Relaxed structures: P42/mnm SnO2(100) on P42/mnm MgSb2O6(001)

3 cells of SnO2(100) on 2 of MgSb2O6(001), with [010] along [100]; the film is strained by −2.1% and −3.3% in the plane and +3.4% along its normal. The learned potential PET-MAD placed the film on the substrate, for up to three pairs of terminations. DFT then relaxed up to 6 Å on each side of the interface, with the rest of the substrate held and the rest of the film rigid, and the same atoms of each slab alone.

The interface (8 Mg, 96 O, 16 Sb and 24 Sn atoms), relaxed in r2SCAN+rVV10:
144
Lattice="4.6503 0 0 0 9.3006 0 0 0 51.2" pbc="T T F"
O 1.28 1.277 6.67
O 3.373 3.37 6.666
O 1.28 5.928 6.67
O 3.373 8.02 6.666
Sb 0 0 7.106
Sb 0 4.65 7.106
Mg 2.325 2.324 8.28
Mg 2.325 6.974 8.28
O 3.736 0.913 8.582
O 0.914 3.735 8.581
O 3.736 5.564 8.582
O 0.914 8.385 8.581
O 1.405 1.403 10.078
O 3.245 3.246 10.077
Sb 0.001 4.649 10.117
O 1.405 6.054 10.078
O 3.245 7.896 10.077
Sb 0.001 9.299 10.117
O 3.729 0.924 11.582
Sb 2.326 2.325 11.576
O 0.923 3.727 11.583
O 3.729 5.574 11.582
Sb 2.326 6.975 11.576
O 0.923 8.378 11.583
Mg 0 0 13.146
O 1.437 1.437 13.146
O 3.213 3.213 13.146
Mg 0 4.65 13.146
O 1.437 6.087 13.146
O 3.213 7.864 13.146
O 3.729 0.921 14.731
Sb 2.325 2.325 14.696
O 0.921 3.729 14.731
O 3.729 5.571 14.731
Sb 2.325 6.975 14.696
O 0.921 8.38 14.731
Sb 0 0 16.222
O 1.404 1.404 16.187
O 3.246 3.246 16.187
Sb 0 4.65 16.222
O 1.404 6.055 16.187
O 3.246 7.896 16.187
O 3.762 0.888 17.773
Mg 2.325 2.325 17.773
O 0.888 3.762 17.773
O 3.762 5.539 17.773
Mg 2.325 6.975 17.773
O 0.888 8.412 17.773
Sb 4.644 0.012 19.322
Sb 4.649 4.625 19.338
O 1.367 6.053 19.333
O 3.284 7.859 19.321
O 1.368 1.463 19.373
O 3.255 3.235 19.381
O 3.714 0.948 20.803
O 3.679 5.49 20.825
Sb 2.315 6.939 20.787
O 1.004 8.428 20.771
Sb 2.31 2.35 20.878
O 0.964 3.821 20.899
O 3.427 7.818 22.082
Mg 0.068 0.003 22.377
O 1.35 1.501 22.356
O 1.492 6.288 22.512
O 3.256 3.142 22.593
Mg 4.544 4.877 22.591
O 3.25 0.256 23.669
Sb 2.523 7.586 23.796
Sb 2.438 1.989 23.985
O 3.88 6.124 24.06
O 0.849 8.55 24.251
O 0.864 2.782 24.647
O 3.277 4.142 25.532
O 3.264 1.458 25.728
O 2.969 7.684 25.712
Sn 4.058 5.887 26.151
Sn 4.386 9.047 26.213
Sn 4.496 2.903 26.474
O 0.62 7.403 27.005
O 0.793 1.229 27.126
O 0.747 4.552 27.142
O 3.008 5.953 27.884
O 3.086 9.053 27.903
O 3.088 2.87 28.013
Sn 1.995 7.51 28.684
Sn 2.081 1.288 28.765
Sn 2.017 4.419 28.774
O 1.005 2.839 29.596
O 1.03 9.051 29.607
O 1.048 5.977 29.652
O 3.354 1.301 30.343
O 3.36 4.41 30.319
O 3.364 7.506 30.277
Sn 4.337 2.855 31.195
Sn 4.337 5.955 31.195
Sn 4.337 9.055 31.195
O 0.603 1.31 32.149
O 0.603 4.41 32.149
O 0.603 7.51 32.149
O 2.928 2.86 32.699
O 2.928 5.96 32.699
O 2.928 9.06 32.699
Sn 2.011 1.305 33.652
Sn 2.011 4.405 33.652
Sn 2.011 7.505 33.652
O 1.091 2.85 34.601
O 1.091 5.95 34.601
O 1.091 9.05 34.601
O 3.417 1.3 35.158
O 3.417 4.4 35.158
O 3.417 7.5 35.158
Sn 4.337 2.855 36.107
Sn 4.337 5.955 36.107
Sn 4.337 9.055 36.107
O 0.603 1.31 37.061
O 0.603 4.41 37.061
O 0.603 7.51 37.061
O 2.928 2.86 37.611
O 2.928 5.96 37.611
O 2.928 9.06 37.611
Sn 2.011 1.305 38.564
Sn 2.011 4.405 38.564
Sn 2.011 7.505 38.564
O 1.056 2.855 39.473
O 1.056 5.955 39.473
O 1.056 9.055 39.473
O 3.379 1.303 40.112
O 3.379 4.403 40.112
O 3.379 7.503 40.112
Sn 4.348 2.853 41.016
Sn 4.348 5.953 41.016
Sn 4.348 9.053 41.016
O 0.711 1.303 41.881
O 0.711 4.404 41.881
O 0.711 7.504 41.881
O 3.097 2.854 42.64
O 3.097 5.954 42.64
O 3.097 9.055 42.64
Sn 1.968 1.304 43.48
Sn 1.968 4.404 43.48
Sn 1.968 7.504 43.48
O 1.326 2.854 44.526
O 1.326 5.954 44.526
O 1.326 9.054 44.526

The strained slab of P42/mnm SnO2(100) alone (48 O and 24 Sn atoms), relaxed in r2SCAN+rVV10:
72
Lattice="4.6503 0 0 0 9.3006 0 0 0 33.6" pbc="T T F"
O 3.643 1.3 7.16
O 3.643 4.4 7.16
O 3.644 7.5 7.16
Sn 4.289 2.85 8.204
Sn 4.289 5.95 8.204
Sn 4.289 9.051 8.204
O 0.776 1.3 9.041
O 0.776 4.4 9.041
O 0.776 7.5 9.041
O 3.036 2.85 9.8
O 3.036 5.95 9.8
O 3.036 9.05 9.8
Sn 2.02 1.3 10.666
Sn 2.02 4.4 10.666
Sn 2.02 7.5 10.666
O 1.054 2.85 11.573
O 1.054 5.951 11.573
O 1.054 9.05 11.573
O 3.38 1.3 12.206
O 3.38 4.4 12.206
O 3.38 7.5 12.206
Sn 4.336 2.849 13.116
Sn 4.336 5.95 13.116
Sn 4.336 9.05 13.116
O 0.603 1.305 14.069
O 0.603 4.405 14.069
O 0.603 7.505 14.069
O 2.928 2.855 14.62
O 2.928 5.955 14.62
O 2.928 9.055 14.62
Sn 2.011 1.3 15.572
Sn 2.011 4.4 15.572
Sn 2.011 7.5 15.572
O 1.09 2.844 16.521
O 1.09 5.944 16.521
O 1.09 9.045 16.521
O 3.416 1.294 17.079
O 3.416 4.394 17.079
O 3.416 7.495 17.079
Sn 4.336 2.849 18.028
Sn 4.336 5.95 18.028
Sn 4.336 9.05 18.028
O 0.603 1.305 18.981
O 0.603 4.405 18.981
O 0.603 7.505 18.981
O 2.928 2.855 19.532
O 2.928 5.955 19.532
O 2.928 9.055 19.532
Sn 2.011 1.3 20.485
Sn 2.011 4.4 20.485
Sn 2.011 7.5 20.485
O 1.055 2.85 21.393
O 1.055 5.95 21.393
O 1.055 9.05 21.393
O 3.379 1.297 22.032
O 3.379 4.398 22.032
O 3.379 7.498 22.032
Sn 4.348 2.848 22.937
Sn 4.348 5.948 22.937
Sn 4.348 9.048 22.937
O 0.71 1.298 23.802
O 0.71 4.398 23.802
O 0.71 7.498 23.802
O 3.096 2.849 24.561
O 3.096 5.949 24.561
O 3.096 9.049 24.561
Sn 1.968 1.299 25.401
Sn 1.968 4.399 25.401
Sn 1.968 7.499 25.401
O 1.326 2.849 26.447
O 1.326 5.949 26.447
O 1.326 9.049 26.447
